Relaxed surfaces of NaBi2FeO6 (P21)

Miller indices refer to the conventional cell with roughly a = 5.6 Å, b = 5.8 Å, c = 8.0 Å, beta = 90.3°. A slab's termination, or an adsorbate's site, needn't be the most stable one. Unless it was free, the lattice is the bulk crystal's, which may come from another functional.

A (001) slab (16 Bi, 8 Fe, 8 Na and 48 O atoms), relaxed in r2SCAN+U with the first 32 atoms held:
80
Lattice="7.9316 0 0 -0.0824 7.9436 0 0 0 29.4939" pbc="T T F"
O 2.955 1.537 11.668
O 0.441 2.933 11.73
O 6.88 5.508 11.668
O 4.365 6.904 11.73
Fe 1.079 0.991 11.829
Bi 4.977 0.984 11.804
Bi 0.97 4.956 11.804
Fe 5.003 4.962 11.829
O 6.996 0.752 12.403
O 5.279 3.045 12.379
O 2.989 4.724 12.403
O 1.272 7.017 12.379
O 4.513 0.773 13.941
O 1.245 1.475 13.939
Bi 7.176 2.714 13.856
O 0.506 4.745 13.941
O 5.169 5.446 13.939
Bi 3.169 6.686 13.856
Bi 3.268 2.767 14.025
Bi 7.193 6.739 14.025
O 6.913 0.682 15.511
O 5.213 2.965 15.469
O 2.906 4.654 15.511
O 1.206 6.937 15.469
Fe 4.999 0.942 16.053
Bi 1.037 1.012 16.077
Fe 0.992 4.914 16.053
Bi 4.962 4.984 16.077
O 3.055 1.557 16.152
O 0.457 3.028 16.208
O 6.98 5.529 16.152
O 4.381 7 16.208
O 6.318 0.949 7.108
O 5.602 2.144 7.112
O 2.311 4.919 7.108
O 1.596 6.114 7.111
Bi 1.075 1.114 7.968
Bi 5 5.086 7.968
Fe 4.742 0.859 8.16
Fe 0.735 4.83 8.16
O 3.101 1.61 8.324
O 7.026 5.582 8.324
O 0.43 3.051 8.357
O 4.356 7.023 8.358
O 0.856 0.516 9.942
O 5.572 1.186 9.859
O 4.78 4.488 9.942
O 1.565 5.157 9.859
Na 6.77 3.108 10.026
Na 2.9 3.156 10.011
Na 2.763 7.079 10.026
Na 6.825 7.127 10.011
O 1.583 5.132 17.781
O 5.411 1.156 17.949
Na 6.78 3.014 17.912
Na 2.923 3.17 17.856
Na 2.781 7.043 17.866
Na 6.801 7.137 17.942
O 0.899 0.534 18.096
O 4.835 4.512 18.096
Bi 0.89 5.02 19.787
Bi 4.884 1.047 19.925
O 2.878 1.899 19.887
O 0.07 2.865 19.897
O 6.636 5.859 19.939
O 3.988 7.028 19.869
Fe 0.967 1.061 19.984
Fe 4.885 5.016 19.989
O 6.824 0.63 20.577
O 5.215 3.093 20.585
O 2.977 4.724 20.68
O 1.22 7.222 20.671
Bi 3.097 2.799 21.92
Bi 7.216 2.8 21.926
Bi 6.948 6.634 21.942
Bi 3.109 6.765 21.889
O 4.26 0.82 21.98
O 1.208 1.758 21.999
O 5.04 5.644 22.009
O 0.141 4.749 22.172

A (102) slab (32 Bi, 16 Fe, 16 Na and 96 O atoms), relaxed in r2SCAN+U with the first 76 atoms held:
160
Lattice="11.2838 0 0 -0.0168 13.7532 0 0 0 29.3293" pbc="T T F"
O 4.559 10.264 11.802
O 10.201 10.264 11.802
O 5.351 13.239 11.99
O 10.993 13.239 11.99
Bi 2.8 2.425 12.104
Bi 8.442 2.425 12.104
Bi 2.447 5.902 12.122
Bi 8.089 5.902 12.122
Na 2.93 12.833 12.211
Na 8.572 12.833 12.211
Fe 2.746 9.452 12.267
Fe 8.388 9.452 12.267
O 0.154 5.523 12.499
O 5.796 5.523 12.499
O 1.203 8.192 12.51
O 6.845 8.192 12.51
O 4.018 7.823 12.724
O 9.66 7.823 12.724
O 1.203 1.758 13.326
O 6.844 1.758 13.326
O 4.036 1.404 13.553
O 9.678 1.404 13.553
O 2.981 4.064 13.556
O 8.623 4.064 13.556
Fe 5.582 0.136 13.791
Fe 11.224 0.136 13.791
Na 0.112 10.505 13.847
Na 5.754 10.505 13.847
Bi 5.269 3.676 13.941
Bi 10.911 3.676 13.941
Bi 5.618 7.16 13.953
Bi 11.26 7.16 13.953
O 2.539 10.101 14.067
O 8.181 10.101 14.067
O 1.743 13.077 14.256
O 7.385 13.077 14.256
O 1.807 6.408 14.659
O 7.449 6.408 14.659
O 4.617 12.409 14.662
O 10.259 12.409 14.662
O 4.568 5.74 15.074
O 10.21 5.74 15.074
O 5.36 8.715 15.261
O 11.002 8.715 15.261
Bi 2.456 1.378 15.394
Bi 8.098 1.378 15.394
Bi 2.792 11.654 15.376
Bi 8.434 11.654 15.376
Fe 2.755 4.927 15.539
Fe 8.397 4.927 15.539
Na 2.939 8.308 15.482
Na 8.581 8.308 15.482
O 0.163 0.998 15.77
O 5.805 0.998 15.77
O 1.212 3.667 15.781
O 6.854 3.667 15.781
O 4.027 3.298 15.996
O 9.669 3.298 15.996
O 1.194 10.987 16.598
O 6.836 10.987 16.598
O 4.028 10.632 16.824
O 9.67 10.632 16.824
O 2.973 13.292 16.828
O 8.615 13.292 16.828
Na 0.121 5.981 17.118
Na 5.762 5.981 17.118
Fe 5.574 9.364 17.063
Fe 11.216 9.364 17.063
Bi 5.627 2.636 17.225
Bi 11.269 2.636 17.225
Bi 5.261 12.904 17.213
Bi 10.903 12.904 17.213
O 2.547 5.576 17.338
O 8.189 5.576 17.338
O 1.752 8.552 17.528
O 7.394 8.552 17.528
Bi 5.553 2.25 7.717
Bi 11.195 2.25 7.717
O 1.795 1.681 8.27
O 7.437 1.681 8.27
O 4.492 0.999 8.898
O 10.134 0.999 8.898
O 5.378 3.984 8.916
O 11.02 3.984 8.916
Na 2.711 4.357 9.088
Na 8.353 4.357 9.088
Fe 2.74 0.252 9.186
Fe 8.382 0.252 9.186
Bi 2.394 10.498 9.168
Bi 8.035 10.498 9.168
O 1.263 12.601 9.17
O 6.905 12.601 9.17
O 0.158 10.026 9.32
O 5.8 10.026 9.32
O 3.75 12.244 9.648
O 9.392 12.244 9.647
O 1.038 6.002 10.114
O 6.679 6.002 10.114
O 4.101 5.717 10.413
O 9.742 5.717 10.413
O 2.978 8.714 10.369
O 8.62 8.714 10.369
Fe 5.546 4.752 10.586
Fe 11.188 4.752 10.586
Bi 5.534 11.753 10.568
Bi 11.176 11.753 10.568
Bi 5.128 8.275 10.675
Bi 10.77 8.275 10.675
Na 0.141 1.365 10.781
Na 5.783 1.365 10.781
O 2.415 0.812 10.945
O 8.057 0.812 10.946
O 1.683 3.816 11.048
O 7.325 3.816 11.048
O 1.801 10.937 11.285
O 7.443 10.937 11.285
O 4.658 3.221 11.481
O 10.3 3.221 11.481
O 1.843 1.839 17.855
O 7.485 1.839 17.855
O 4.632 7.876 18.042
O 10.274 7.876 18.042
O 4.512 1.243 18.279
O 10.154 1.243 18.279
O 5.234 4.249 18.382
O 10.876 4.249 18.382
Na 2.963 3.697 18.55
Na 8.605 3.697 18.55
Fe 2.736 0.311 18.744
Fe 8.378 0.311 18.744
Bi 2.316 10.535 18.652
Bi 7.958 10.535 18.652
Bi 2.728 7.061 18.759
Bi 8.37 7.061 18.759
O 1.272 13.104 18.921
O 6.914 13.104 18.921
O 0.162 10.098 18.957
O 5.804 10.098 18.957
O 3.852 12.806 19.208
O 9.494 12.806 19.208
O 0.944 6.567 19.676
O 6.586 6.567 19.676
O 2.994 8.791 20.008
O 8.636 8.791 20.008
Fe 5.56 4.808 20.142
Fe 11.201 4.808 20.142
Na 5.513 0.698 20.245
Na 11.155 0.698 20.245
O 4.102 6.219 20.164
O 9.743 6.219 20.164
Bi 5.226 8.313 20.164
Bi 10.868 8.313 20.164
O 2.6 1.071 20.418
O 8.242 1.071 20.418
O 1.668 4.062 20.43
O 7.31 4.062 20.43
O 4.615 3.375 21.053
O 10.257 3.375 21.053
Bi 2.731 2.813 21.613
Bi 8.373 2.813 21.613

A (110) slab (16 Bi, 8 Fe, 8 Na and 48 O atoms), relaxed in r2SCAN+U with the first 35 atoms held:
80
Lattice="7.944 0 0 0.0162 8.0586 0 0 0 30.4733" pbc="T T F"
Na 6.901 0.04 12.717
Na 2.965 0.002 12.756
O 1.407 1.778 12.794
O 4.525 5.621 12.77
O 4.594 2.513 12.859
O 1.427 6.262 12.886
Bi 6.554 3.966 13.057
Bi 2.635 4.136 13.115
O 6.76 1.843 14.26
O 0.627 4.054 14.339
O 6.856 6.32 14.268
O 4.287 0.102 14.655
Bi 0.834 1.918 14.81
Fe 0.792 6.167 14.823
Bi 4.834 6.191 14.828
Fe 4.812 1.943 14.877
O 5.294 4.053 15.044
O 2.892 2.493 15.132
O 2.812 5.583 15.059
O 1.016 8.006 15.341
Na 2.888 0.047 16.683
Na 6.896 0.009 16.722
O 0.512 5.629 16.735
O 5.338 1.785 16.76
O 0.581 2.521 16.825
O 5.358 6.27 16.851
Bi 2.541 3.974 17.023
Bi 6.565 4.144 17.081
O 2.747 1.851 18.225
O 2.842 6.328 18.234
O 4.558 4.061 18.305
O 0.274 0.11 18.62
Bi 4.765 1.925 18.775
Bi 0.821 6.198 18.793
Fe 4.723 6.174 18.788
O 1.073 1.311 8.03
Na 3.425 0.033 8.736
Na 6.962 0.119 8.7
O 0.67 2.293 8.829
O 0.46 5.785 8.835
O 5.191 1.616 8.873
Bi 6.553 4.655 9.023
O 5.354 6.356 8.959
Bi 2.716 3.885 9.25
O 2.896 6.259 10.191
O 2.784 1.92 10.31
O 4.554 4.075 10.403
O 0.287 0.111 10.725
Bi 4.926 1.919 10.829
Bi 0.905 6.224 10.832
O 1.403 4.053 10.936
Fe 4.774 6.226 10.865
Fe 0.851 1.921 10.976
O 6.814 5.491 11.04
O 6.951 2.501 11.214
O 4.94 8.012 11.469
Fe 0.827 1.965 18.927
O 1.28 4.057 18.979
O 6.712 5.602 19.001
O 6.808 2.502 19.153
O 4.955 8.025 19.319
Na 6.869 0.068 20.711
O 4.452 2.635 20.693
Na 2.958 8.005 20.74
O 1.15 1.611 20.826
O 1.251 6.361 20.809
O 4.521 5.871 20.94
Bi 6.483 3.91 21.048
Bi 2.877 4.337 21.363
O 6.484 1.939 22.23
O 0.454 4 22.435
O 4.271 0.377 22.624
Fe 4.665 2.12 22.621
Fe 0.718 5.929 22.594
O 7.011 6.697 22.667
Bi 0.824 1.931 22.829
O 5.004 3.96 22.795
O 2.912 2.622 22.961
O 2.52 5.833 23.057
Bi 4.859 6.424 23.079

A (010) slab (16 Bi, 8 Fe, 8 Na and 48 O atoms), relaxed in r2SCAN+U with the first 32 atoms held:
80
Lattice="8.0586 0 0 -0.0311 11.1673 0 0 0 26.1134" pbc="T T F"
O 4.024 1.896 11.281
Na 0.007 4.218 11.32
O 4.009 7.479 11.281
Na -0.009 9.802 11.32
Bi 1.889 1.413 11.462
Fe 6.138 1.44 11.507
Bi 1.873 6.997 11.462
Fe 6.122 7.023 11.507
O 7.978 0.916 11.716
O 7.962 6.5 11.716
Bi 3.933 4.226 11.811
Bi 3.918 9.81 11.811
O 1.81 3.224 12.508
O 6.288 3.157 12.452
O 6.272 8.741 12.452
O 1.795 8.808 12.508
O 2.492 0.161 13.062
O 5.599 0.278 13.052
O 2.476 5.745 13.062
O 5.584 5.861 13.052
Na 8.035 1.377 14.142
O 4.017 3.702 14.105
Na 8.02 6.961 14.142
O 4.001 9.286 14.105
Fe 1.906 4.157 14.326
Bi 6.154 4.183 14.282
Fe 1.891 9.741 14.326
Bi 6.138 9.766 14.282
O 0.064 4.682 14.54
O 0.049 10.266 14.54
Bi 4.11 1.361 14.635
Bi 4.095 6.945 14.635
O 5.867 0.742 7.474
O 5.851 6.326 7.474
O 3.76 3.776 8.352
Bi 6.098 4.415 8.357
O 0.241 4.611 8.439
O 3.744 9.359 8.352
Bi 6.083 9.998 8.357
O 0.225 10.195 8.439
Na 7.888 1.403 8.562
Na 7.873 6.987 8.562
Bi 4.353 1.529 8.909
Fe 1.968 4.08 8.908
Bi 4.337 7.112 8.909
Fe 1.952 9.663 8.908
O 1.578 2.4 9.634
O 1.562 7.984 9.634
O 6.109 2.541 9.659
O 6.094 8.125 9.659
O 5.622 5.509 10.125
O 5.606 11.093 10.125
O 2.314 5.253 10.31
O 2.299 10.837 10.31
O 1.799 2.326 15.201
O 6.25 2.328 15.16
O 1.784 7.909 15.201
O 6.234 7.912 15.16
O 2.526 5.216 15.912
O 5.474 5.457 15.904
O 2.511 10.8 15.912
O 5.458 11.041 15.904
O 4.138 1.912 16.844
O 4.123 7.496 16.844
Fe 6.084 1.587 16.943
Fe 6.068 7.171 16.943
Bi 1.716 1.397 17.069
Bi 1.701 6.981 17.069
O 7.777 0.819 17.154
O 7.761 6.402 17.154
Bi 3.588 4.281 17.604
Bi 3.572 9.865 17.604
O 6.304 2.879 17.979
O 6.288 8.462 17.979
O 1.826 3.167 18.053
O 1.811 8.75 18.053
Na 8.01 4.381 18.236
Na 7.994 9.964 18.236
O 2.281 0.166 18.571
O 2.265 5.75 18.571
